Relaxed structures from a DFT study of Sc on Mg's site in MgO (Fm-3m)

They can include metastable forms and reference structures, such as a clean host or a free molecule. Learned potentials proposed many of the starting structures, and made any amorphous part.

A periodic cell (Mg79O80Sc, net moment 1 μB), relaxed in r2SCAN:
160
Lattice="4.2038 8.4076 -8.4076 8.4076 8.4076 4.2038 8.4076 -8.4076 4.2038" pbc="T T T"
Mg 4.202 6.304 -6.309
O 6.306 6.314 -6.319
Mg 6.305 8.41 -6.31
O 8.406 8.408 -6.305
Mg 8.403 10.511 -6.3
O 6.308 4.204 -4.309
Mg 12.61 0 -4.203
O 8.407 2.102 -4.203
Mg 10.513 2.104 -4.204
O 12.61 2.1 -4.203
Mg 4.198 4.204 -4.208
Mg 8.414 4.204 -4.209
O 10.521 4.204 -4.213
Mg 12.61 4.204 -4.203
O 4.203 6.305 -4.203
Mg 6.305 6.316 -4.234
O 8.407 6.306 -4.203
Mg 10.513 6.304 -4.204
O 12.61 6.308 -4.203
O 6.305 8.407 -4.206
Mg 8.407 8.408 -4.203
O 10.508 8.405 -4.2
Mg 12.61 8.408 -4.203
O 8.404 10.508 -4.2
Mg 10.507 10.506 -4.199
O 12.61 10.508 -4.203
O 10.504 12.611 -4.199
Mg 12.61 12.611 -4.203
O 12.61 14.715 -4.203
O 8.409 0 -2.1
Mg 10.514 -0.003 -2.1
O 12.613 -0.003 -2.101
O 2.087 2.093 -2.103
Mg 4.172 2.092 -2.101
O 6.305 2.069 -2.101
Mg 8.437 2.091 -2.101
O 10.522 2.093 -2.099
Mg 12.613 2.098 -2.1
O 14.711 2.1 -2.1
O 4.097 4.204 -2.099
Sc 6.304 4.204 -2.101
O 8.512 4.204 -2.103
Mg 10.534 4.204 -2.099
O 12.613 4.204 -2.097
Mg 14.709 4.204 -2.097
O 16.801 4.204 -2.087
O 6.304 6.339 -2.101
Mg 8.437 6.316 -2.101
O 10.522 6.314 -2.099
Mg 12.613 6.309 -2.1
O 14.711 6.308 -2.1
Mg 16.811 6.304 -2.096
O 8.409 8.407 -2.1
Mg 10.514 8.41 -2.1
O 12.613 8.41 -2.101
Mg 14.713 8.405 -2.106
O 16.814 8.408 -2.101
Mg 8.406 10.509 -2.101
O 10.507 10.508 -2.102
Mg 12.61 10.512 -2.106
O 14.714 10.501 -2.115
Mg 10.505 12.611 -2.104
O 12.601 12.611 -2.113
Mg 14.715 12.611 -2.127
Mg 6.305 -2.101 0.001
O 8.404 -2.1 -0.001
Mg 10.503 -2.103 -0.002
O 2.101 0.003 -0.001
Mg 4.202 0 0.001
O 6.304 0 0.004
Mg 8.407 0 0.002
O 10.508 0 0.001
Mg 12.61 0 0
Mg 2.096 2.104 0.002
O 4.202 2.102 0.001
Mg 6.303 2.092 0.032
O 8.406 2.103 0.001
Mg 10.513 2.104 0.004
O 12.613 2.1 0.003
Mg 14.711 2.102 0.001
Mg 4.195 4.204 0.008
Mg 8.411 4.204 0.006
O 10.52 4.204 0.013
Mg 12.613 4.204 0.006
O 14.709 4.204 0.005
Mg 16.809 4.204 0.004
Mg 6.304 6.316 0.032
O 8.406 6.305 0.001
Mg 10.513 6.304 0.004
O 12.613 6.308 0.003
Mg 14.711 6.306 0.001
O 16.812 6.308 0.004
Mg 18.915 6.309 0.004
Mg 8.407 8.408 0.002
O 10.508 8.408 0.001
Mg 12.61 8.407 0
O 14.712 8.408 -0.002
Mg 16.815 8.407 0.001
O 18.916 8.41 0.003
Mg 10.503 10.511 -0.002
O 12.61 10.51 0.001
Mg 14.713 10.499 -0.03
O 6.301 4.204 0.107
Mg 6.308 -4.204 2.099
O 8.403 -4.204 2.099
Mg 10.482 -4.204 2.101
Mg 4.206 -2.103 2.098
O 6.305 -2.1 2.102
Mg 8.403 -2.098 2.102
O 10.494 -2.093 2.101
Mg 12.579 -2.091 2.103
Mg 6.304 -0.003 2.108
O 8.404 0.003 2.103
Mg 10.503 0.003 2.102
O 12.607 0 2.102
Mg 14.712 0.008 2.103
O 6.303 2.093 2.117
Mg 8.407 2.104 2.108
O 10.509 2.1 2.104
Mg 12.61 2.102 2.103
O 14.712 2.1 2.103
Mg 6.302 4.204 2.129
O 8.415 4.204 2.115
Mg 10.511 4.204 2.106
O 12.613 4.204 2.106
Mg 14.712 4.204 2.103
O 16.811 4.204 2.1
O 6.303 6.314 2.117
Mg 8.407 6.304 2.108
O 10.509 6.307 2.104
Mg 12.61 6.306 2.103
O 14.712 6.307 2.103
Mg 16.814 6.306 2.102
O 18.915 6.307 2.102
O 8.404 8.405 2.103
Mg 10.503 8.405 2.102
O 12.607 8.408 2.102
Mg 14.712 8.399 2.103
O 10.495 -4.204 4.215
Mg 10.503 -2.104 4.206
O 12.609 -2.102 4.205
O 10.508 -0.002 4.202
Mg 12.609 0.001 4.205
O 14.712 0 4.208
Mg 10.509 2.099 4.201
O 12.612 2.1 4.202
Mg 14.713 2.101 4.205
O 16.811 2.1 4.203
O 10.512 4.204 4.201
Mg 12.616 4.204 4.202
O 14.715 4.204 4.201
Mg 16.811 4.204 4.199
O 18.904 4.204 4.193
Mg 10.509 6.309 4.201
O 12.612 6.308 4.202
Mg 14.711 0.003 6.312
Mg 12.613 2.103 6.302
O 14.713 2.1 6.305
Mg 16.811 2.098 6.305
O 12.623 4.204 6.293
